Relaxed crystal structures

SrNb2Se4 (Pbcm), relaxed in HSE06:
{"group": "Pbcm", "cell": {"a": 6.084, "b": 15.546, "c": 7.015}, "sites": [["Sr", "4d", 0.1872, 0.001, 0.25], ["Nb", "4c", 0.3324, 0.25, 0], ["Nb", "4d", 0.1726, 0.7513, 0.25], ["Se", "4d", 0.4957, 0.6453, 0.25], ["Se", "4d", 0.5102, 0.8561, 0.25], ["Se", "8e", -0.0036, 0.1447, 0.4983]]}

BaNb2Te4 (Pbcm), relaxed in HSE06:
{"group": "Pbcm", "cell": {"a": 6.534, "b": 17.445, "c": 7.524}, "sites": [["Ba", "4d", 0.1907, -0.001, 0.25], ["Nb", "4c", 0.3265, 0.25, 0], ["Nb", "4d", 0.1782, 0.7526, 0.25], ["Te", "4d", 0.4998, 0.6504, 0.25], ["Te", "4d", 0.5182, 0.8521, 0.25], ["Te", "8e", -0.0086, 0.1497, 0.4956]]}

CsNbMoTe4 (Pbcm), relaxed in HSE06:
{"group": "Pbcm", "cell": {"a": 6.324, "b": 19.79, "c": 7.293}, "sites": [["Cs", "4d", 0.2012, -0.0027, 0.25], ["Mo", "4c", 0.3233, 0.25, 0], ["Nb", "4d", 0.1736, 0.7511, 0.25], ["Te", "4d", 0.5091, 0.6627, 0.25], ["Te", "4d", 0.5166, 0.8382, 0.25], ["Te", "8e", -0.0025, 0.1596, 0.4977]]}

BaTa2Se4 (Pbcm), relaxed in HSE06:
{"group": "Pbcm", "cell": {"a": 6.085, "b": 16.266, "c": 7.01}, "sites": [["Ba", "4d", 0.1942, 0.0009, 0.25], ["Ta", "4c", 0.3293, 0.25, 0], ["Ta", "4d", 0.1737, 0.7518, 0.25], ["Se", "4d", 0.4959, 0.6504, 0.25], ["Se", "4d", 0.5138, 0.8517, 0.25], ["Se", "8e", -0.0058, 0.1494, 0.4978]]}

CuNbMoTe4 (Pbcm), relaxed in HSE06:
{"group": "Pbcm", "cell": {"a": 6.331, "b": 14.524, "c": 7.334}, "sites": [["Cu", "4d", 0.3281, -0.0406, 0.25], ["Mo", "4c", 0.169, 0.25, 0], ["Nb", "4d", 0.3321, 0.7564, 0.25], ["Te", "4d", 0.3383, 0.1334, 0.25], ["Te", "4d", 0.3131, 0.3735, 0.25], ["Te", "8e", 0.8454, 0.127, 0.016]]}

BaTaNbSe4 (Pbcm), relaxed in HSE06:
{"group": "Pbcm", "cell": {"a": 6.102, "b": 16.232, "c": 7.031}, "sites": [["Ba", "4d", 0.1937, 0.0009, 0.25], ["Ta", "4c", 0.3276, 0.25, 0], ["Nb", "4d", 0.1719, 0.7518, 0.25], ["Se", "4d", 0.4968, 0.6508, 0.25], ["Se", "4d", 0.5147, 0.8514, 0.25], ["Se", "8e", -0.0048, 0.1491, 0.4978]]}

RaTaNbSe4 (Pbcm), relaxed in HSE06:
{"group": "Pbcm", "cell": {"a": 6.116, "b": 16.644, "c": 7.036}, "sites": [["Ra", "4d", 0.1977, 0.0013, 0.25], ["Ta", "4c", 0.3276, 0.25, 0], ["Nb", "4d", 0.1709, 0.7517, 0.25], ["Se", "4d", 0.4956, 0.6535, 0.25], ["Se", "4d", 0.5142, 0.8487, 0.25], ["Se", "8e", -0.0041, 0.1516, 0.4982]]}

InNbMoTe4 (Pbcm), relaxed in HSE06:
{"group": "Pbcm", "cell": {"a": 6.294, "b": 17.887, "c": 7.266}, "sites": [["In", "4d", 0.1772, -0.0098, 0.25], ["Mo", "4c", 0.3278, 0.25, 0], ["Nb", "4d", 0.1758, 0.7512, 0.25], ["Te", "4d", 0.5097, 0.6521, 0.25], ["Te", "4d", 0.515, 0.8491, 0.25], ["Te", "8e", -0.0005, 0.1503, 0.4968]]}

CsNbWTe4 (Pbcm), relaxed in HSE06:
{"group": "Pbcm", "cell": {"a": 6.323, "b": 19.812, "c": 7.287}, "sites": [["Cs", "4d", 0.2007, -0.0028, 0.25], ["W", "4c", 0.3229, 0.25, 0], ["Nb", "4d", 0.1729, 0.751, 0.25], ["Te", "4d", 0.5088, 0.6625, 0.25], ["Te", "4d", 0.516, 0.8384, 0.25], ["Te", "8e", -0.003, 0.1595, 0.4977]]}

RaTaNbSe4 (Pm), relaxed in HSE06:
{"group": "Pm", "cell": {"a": 6.332, "b": 7.041, "c": 8.506, "beta": 104.02}, "sites": [["Ra", "1a", 0.196, 0, 0.5], ["Ra", "1b", 0.7902, 0.5, 0.4794], ["Nb", "1a", 0.0426, 0, -0.0015], ["Nb", "1b", 0.029, 0.5, -0.0092], ["Ta", "2c", 0.4247, 0.2517, -0.0024], ["Se", "1a", 0.4216, 0, 0.2152], ["Se", "1b", 0.3683, 0.5, 0.2157], ["Se", "2c", 0.8677, 0.249, 0.1666], ["Se", "2c", 0.0653, 0.2486, 0.7764], ["Se", "1a", 0.6003, 0, 0.8339], ["Se", "1b", 0.5878, 0.5, 0.8264]]}
